Relaxed surfaces of Nd2MgCu2 (P4/mbm)

Miller indices refer to the conventional cell with roughly a = 7.8 Å, c = 3.8 Å. A slab's termination, or an adsorbate's site, needn't be the most stable one. Unless it was free, the lattice is the bulk crystal's, which may come from another functional.

A (001) slab (12 Cu, 6 Mg and 12 Nd atoms), relaxed in r2SCAN with the first 10 atoms held:
30
Lattice="7.8567 0 0 0 7.8567 0 0 0 24.9428" pbc="T T F"
Nd 2.583 1.346 11.529
Nd 6.511 2.583 11.529
Nd 1.346 5.274 11.529
Nd 5.274 6.511 11.529
Mg 0 0 13.414
Cu 4.869 0.941 13.414
Cu 0.941 2.988 13.414
Mg 3.928 3.928 13.414
Cu 6.916 4.869 13.414
Cu 2.988 6.916 13.414
Nd 2.565 1.364 7.876
Nd 6.493 2.565 7.876
Nd 1.364 5.292 7.876
Nd 5.292 6.493 7.876
Cu 4.878 0.95 9.565
Cu 0.95 2.978 9.565
Cu 6.907 4.878 9.565
Cu 2.978 6.907 9.565
Mg 0 0 9.667
Mg 3.928 3.928 9.667
Nd 2.571 1.357 15.308
Nd 6.499 2.571 15.308
Nd 1.357 5.286 15.308
Nd 5.286 6.499 15.308
Cu 4.836 0.907 17.136
Cu 0.907 3.021 17.136
Cu 6.949 4.836 17.136
Cu 3.021 6.949 17.136
Mg 0 0 17.212
Mg 3.928 3.928 17.212

A (201) slab (16 Cu, 8 Mg and 16 Nd atoms), relaxed in r2SCAN:
40
Lattice="7.8567 0 0 0 10.8882 0 0 0 24.9817" pbc="T T F"
Cu 6.808 1.637 7.975
Cu 4.977 7.081 7.975
Nd 5.245 4.175 8.102
Nd 6.54 9.619 8.102
Mg 3.968 0.986 8.559
Mg 7.817 6.43 8.559
Nd 1.38 3.318 8.875
Nd 2.548 8.762 8.875
Cu 0.969 0.408 8.967
Cu 2.959 5.852 8.967
Cu 6.922 4.31 10.413
Cu 4.863 9.754 10.413
Nd 6.534 1.361 10.759
Nd 5.251 6.805 10.759
Mg 3.942 3.605 11.087
Mg 7.843 9.049 11.087
Nd 2.504 0.494 11.578
Nd 1.424 5.938 11.578
Cu 0.918 3.016 11.744
Cu 3.011 8.46 11.744
Cu 4.846 1.527 13.238
Cu 6.939 6.971 13.238
Nd 6.432 4.05 13.404
Nd 5.353 9.494 13.404
Mg 0.013 0.939 13.895
Mg 3.915 6.383 13.895
Nd 2.606 3.183 14.223
Nd 1.322 8.627 14.223
Cu 2.994 0.234 14.569
Cu 0.935 5.678 14.569
Cu 4.897 4.136 16.015
Cu 6.888 9.58 16.015
Nd 5.308 1.226 16.106
Nd 6.477 6.67 16.106
Mg 0.039 3.558 16.422
Mg 3.889 9.002 16.422
Nd 1.317 0.369 16.88
Nd 2.612 5.813 16.88
Cu 2.879 2.907 17.007
Cu 1.049 8.351 17.007

A (211) slab (32 Cu, 16 Mg and 32 Nd atoms), relaxed in r2SCAN:
80
Lattice="10.8882 0 0 5.219 16.6282 0 0 0 25.8004" pbc="T T F"
Mg 1.136 0.424 8.111
Nd 11.668 7.645 8.699
Nd 14.152 15.859 8.735
Cu 11.206 16.258 8.842
Cu 8.678 7.901 8.891
Cu 4.432 3.953 8.966
Nd 6.008 6.528 9.045
Cu 7.033 12.214 9.01
Nd 8.706 14.71 9.034
Nd 1.489 3.674 9.124
Nd 4.126 11.902 9.148
Mg 9.244 5.079 9.179
Mg 11.869 13.289 9.247
Cu 9.973 1.986 9.343
Cu 5.764 14.412 9.293
Nd 7.011 2.438 9.478
Cu 3.105 6.072 9.485
Cu 12.483 10.434 9.523
Nd 9.585 10.691 9.559
Mg 3.802 1.321 10.077
Mg 6.478 9.683 10.32
Nd 0.671 0.119 11.232
Cu 8.603 0.652 11.169
Cu 7.132 4.841 11.151
Nd 3.295 8.514 11.24
Cu 11.205 8.927 11.204
Cu 9.745 13.105 11.245
Mg 14.456 14.172 11.548
Mg 11.864 5.927 11.56
Nd 8.732 7.381 11.635
Nd 11.376 15.701 11.583
Nd 4.233 4.509 11.688
Nd 6.783 12.874 11.719
Cu 1.689 2.889 11.883
Cu 5.792 7.027 11.868
Cu 4.298 11.218 11.925
Cu 8.444 15.313 11.858
Nd 9.66 3.329 12.054
Nd 12.254 11.623 12.192
Mg 6.567 2.221 12.878
Mg 9.089 10.541 12.922
Nd 3.403 1.139 13.609
Nd 5.997 9.434 13.747
Cu 11.359 1.544 13.875
Cu 9.865 5.735 13.932
Cu 13.967 9.874 13.917
Cu 12.432 14.078 13.942
Nd 11.424 8.254 14.112
Nd 14.093 16.517 14.081
Nd 6.925 5.381 14.165
Mg 3.793 6.835 14.24
Nd 9.5 13.69 14.218
Mg 6.42 15.219 14.252
Cu 4.451 3.836 14.597
Nd 1.474 4.248 14.561
Cu 8.525 7.922 14.65
Cu 7.054 12.11 14.632
Nd 4.098 12.643 14.568
Cu 11.13 16.286 14.555
Mg 9.179 3.08 15.481
Mg 11.855 11.441 15.723
Nd 6.072 2.071 16.241
Cu 3.174 2.329 16.277
Cu 12.551 6.691 16.316
Nd 8.646 10.324 16.323
Cu 5.684 10.776 16.457
Cu 15.112 14.979 16.507
Mg 6.413 7.684 16.622
Mg 9.007 16.102 16.553
Nd 0.643 0.86 16.652
Nd 3.28 9.088 16.676
Cu 8.624 0.549 16.79
Nd 9.649 6.235 16.755
Cu 11.225 8.81 16.834
Nd 12.17 14.681 16.767
Cu 6.979 4.861 16.909
Cu 9.669 13.132 16.958
Nd 3.989 5.117 17.102
Nd 6.724 13.532 17.065
Mg 14.521 12.338 17.69

A (310) slab (20 Cu, 10 Mg and 20 Nd atoms), relaxed in r2SCAN:
50
Lattice="3.7691 0 0 0 24.845 0 0 0 26.7526" pbc="T T F"
Cu 1.885 22.344 7.984
Nd 0 14.127 8.092
Nd 0 10.129 8.287
Cu 1.885 2.192 8.537
Mg 1.885 5.026 8.495
Mg 1.885 17.157 8.475
Cu 1.885 7.816 8.579
Nd 0 24.527 8.676
Nd 0 20.216 8.823
Cu 1.885 12.189 9.185
Cu 1.885 14.687 10.178
Cu 1.885 0.677 10.633
Nd 0 2.988 10.581
Nd 0 7.087 10.63
Cu 1.885 19.161 10.734
Mg 1.885 22.394 10.743
Mg 1.885 9.901 11.07
Nd 0 16.81 11.208
Nd 0 12.724 11.484
Cu 1.885 5.034 11.715
Nd 0 24.486 12.725
Nd 0 20.367 12.802
Cu 1.885 7.353 12.941
Cu 1.885 18.065 13.167
Mg 1.885 2.485 13.376
Mg 1.885 14.907 13.376
Cu 1.885 11.749 13.586
Cu 1.885 22.461 13.812
Nd 0 5.328 14.027
Nd 0 9.447 13.95
Cu 1.885 24.78 15.038
Nd 0 17.09 15.269
Nd 0 13.004 15.544
Mg 1.885 19.913 15.682
Mg 1.885 7.42 16.01
Cu 1.885 10.653 16.019
Cu 1.885 4.292 16.12
Nd 0 22.727 16.123
Nd 0 1.981 16.171
Cu 1.885 15.127 16.574
Cu 1.885 17.625 17.567
Nd 0 9.598 17.93
Nd 0 5.287 18.077
Cu 1.885 2.777 18.216
Cu 1.885 21.998 18.174
Mg 1.885 12.657 18.277
Mg 1.885 24.788 18.257
Nd 0 19.685 18.466
Nd 0 15.687 18.66
Cu 1.885 7.471 18.769

A (211) slab (16 Cu, 8 Mg and 16 Nd atoms), relaxed in r2SCAN with the first 18 atoms held:
40
Lattice="8.714 0 0 -3.2606 10.3885 0 0 0 24.9555" pbc="T T F"
Nd 8.297 0.651 11.175
Cu 1.945 5.424 11.307
Cu 5.486 8.084 11.253
Nd -0.932 6.195 11.58
Mg -0.534 9.641 11.615
Nd 3.125 2.698 11.651
Cu 0.248 3.469 11.923
Cu 5.42 0.809 11.977
Nd 2.61 8.242 12.055
Mg 4.638 5.558 12.9
Nd 6.667 2.874 13.745
Cu 3.856 10.307 13.823
Cu 0.314 7.648 13.878
Nd -2.562 8.419 14.15
Mg 1.096 1.476 14.185
Nd 1.495 4.921 14.221
Cu 3.79 3.033 14.547
Cu -1.382 5.692 14.493
Mg 7.936 0.987 8.071
Cu -1.467 5.847 8.843
Nd -1.992 8.775 8.775
Cu 3.624 3.084 8.929
Nd 0.751 3.94 9.071
Nd 4.728 0.382 9.176
Mg 1.158 7.366 9.163
Cu 1.865 1.228 9.282
Cu 3.788 8.943 9.346
Nd 4.286 5.997 9.539
Mg 6.291 3.284 10.152
Nd 4.235 0.092 14.611
Mg 3.028 7.773 15.514
Nd 4.97 5.141 16.253
Cu 5.543 2.313 16.355
Cu -1.473 9.951 16.367
Nd 7.707 0.343 16.626
Mg -0.559 3.789 16.642
Nd -0.144 7.284 16.705
Cu 1.997 5.203 16.948
Cu 5.635 8.039 16.853
Nd 2.619 2.268 17.061

A (110) slab (12 Cu, 6 Mg and 12 Nd atoms), relaxed in r2SCAN with the first 13 atoms held:
30
Lattice="3.7691 0 0 0 11.111 0 0 0 31.3119" pbc="T T F"
Nd 0 8.333 12.441
Mg 1.885 0 13.316
Mg 1.885 5.556 13.316
Nd 0 2.778 14.19
Cu 1.885 8.333 14.763
Cu 1.885 1.447 16.093
Cu 1.885 4.108 16.093
Nd 0 6.43 16.093
Nd 0 10.236 16.093
Cu 1.885 8.333 17.424
Nd 0 2.778 17.996
Mg 1.885 0 18.871
Mg 1.885 5.556 18.871
Mg 1.885 0.232 7.965
Mg 1.885 5.324 7.965
Nd 0 8.333 8.753
Cu 1.885 2.778 9.157
Cu 1.885 7.018 10.524
Cu 1.885 9.648 10.524
Nd 0 0.905 10.591
Nd 0 4.65 10.591
Cu 1.885 2.778 11.883
Nd 0 8.333 19.688
Cu 1.885 2.778 20.333
Nd 0 0.841 21.627
Nd 0 4.715 21.627
Cu 1.885 7.01 21.563
Cu 1.885 9.656 21.563
Cu 1.885 2.778 22.876
Nd 0 8.333 23.255

A (210) slab (24 Cu, 12 Mg and 24 Nd atoms), relaxed in r2SCAN:
60
Lattice="3.7691 0 0 0 35.1362 0 0 0 26.0609" pbc="T T F"
Mg 1.885 32.987 7.825
Cu 1.885 8.206 8.259
Cu 1.885 12.602 8.346
Cu 1.885 30.325 8.342
Cu 1.885 25.803 8.355
Nd 0 10.342 8.941
Nd 0 27.984 8.893
Nd 0 0.416 9.535
Nd 0 17.995 9.65
Mg 1.885 3.439 9.698
Nd 0 6.456 9.679
Mg 1.885 20.989 9.75
Nd 0 24.006 9.72
Nd 0 14.062 10.179
Nd 0 31.573 10.19
Cu 1.885 11.801 10.689
Cu 1.885 29.299 10.694
Cu 1.885 33.813 10.891
Cu 1.885 16.24 10.972
Mg 1.885 8.757 11.265
Mg 1.885 26.362 11.266
Cu 1.885 1.192 11.609
Cu 1.885 5.639 11.705
Cu 1.885 18.793 11.679
Cu 1.885 23.236 11.755
Nd 0 3.388 12.467
Nd 0 20.995 12.52
Nd 0 11.12 12.905
Nd 0 28.689 12.945
Mg 1.885 14.054 13.03
Mg 1.885 31.623 13.03
Nd 0 34.556 13.116
Nd 0 16.989 13.156
Nd 0 7.114 13.541
Nd 0 24.721 13.594
Cu 1.885 4.873 14.306
Cu 1.885 9.316 14.381
Cu 1.885 22.47 14.356
Cu 1.885 26.917 14.452
Mg 1.885 1.747 14.795
Mg 1.885 19.352 14.796
Cu 1.885 11.869 15.088
Cu 1.885 29.432 15.17
Cu 1.885 16.308 15.372
Cu 1.885 33.946 15.366
Nd 0 14.047 15.882
Nd 0 31.672 15.871
Nd 0 4.103 16.341
Mg 1.885 7.12 16.311
Nd 0 10.114 16.411
Nd 0 21.653 16.382
Mg 1.885 24.67 16.363
Nd 0 27.693 16.526
Nd 0 17.767 17.12
Nd 0 0.125 17.168
Cu 1.885 2.306 17.705
Cu 1.885 15.507 17.715
Cu 1.885 32.92 17.719
Cu 1.885 19.903 17.802
Mg 1.885 30.258 18.236

A (210) slab (12 Cu, 6 Mg and 12 Nd atoms), relaxed in r2SCAN with the first 12 atoms held:
30
Lattice="3.7691 0 0 0 17.5681 0 0 0 25.6402" pbc="T T F"
Cu 1.885 16.306 10.853
Mg 1.885 8.784 11.274
Cu 1.885 1.262 11.694
Cu 1.885 5.691 11.768
Nd 0 3.465 12.429
Nd 0 11.143 12.982
Mg 1.885 14.054 13.03
Nd 0 16.966 13.079
Nd 0 7.076 13.632
Cu 1.885 4.85 14.293
Cu 1.885 9.279 14.367
Mg 1.885 1.757 14.787
Mg 1.885 15.49 7.902
Cu 1.885 8.263 8.333
Cu 1.885 12.8 8.367
Nd 0 10.441 8.917
Nd 0 0.532 9.58
Mg 1.885 3.505 9.671
Nd 0 6.473 9.688
Nd 0 14.021 10.227
Cu 1.885 11.767 10.722
Cu 1.885 11.827 15.166
Cu 1.885 16.299 15.319
Nd 0 14.032 15.883
Nd 0 4.074 16.358
Mg 1.885 7.071 16.4
Nd 0 10.042 16.437
Nd 0 0.17 17.085
Cu 1.885 15.495 17.682
Cu 1.885 2.315 17.756
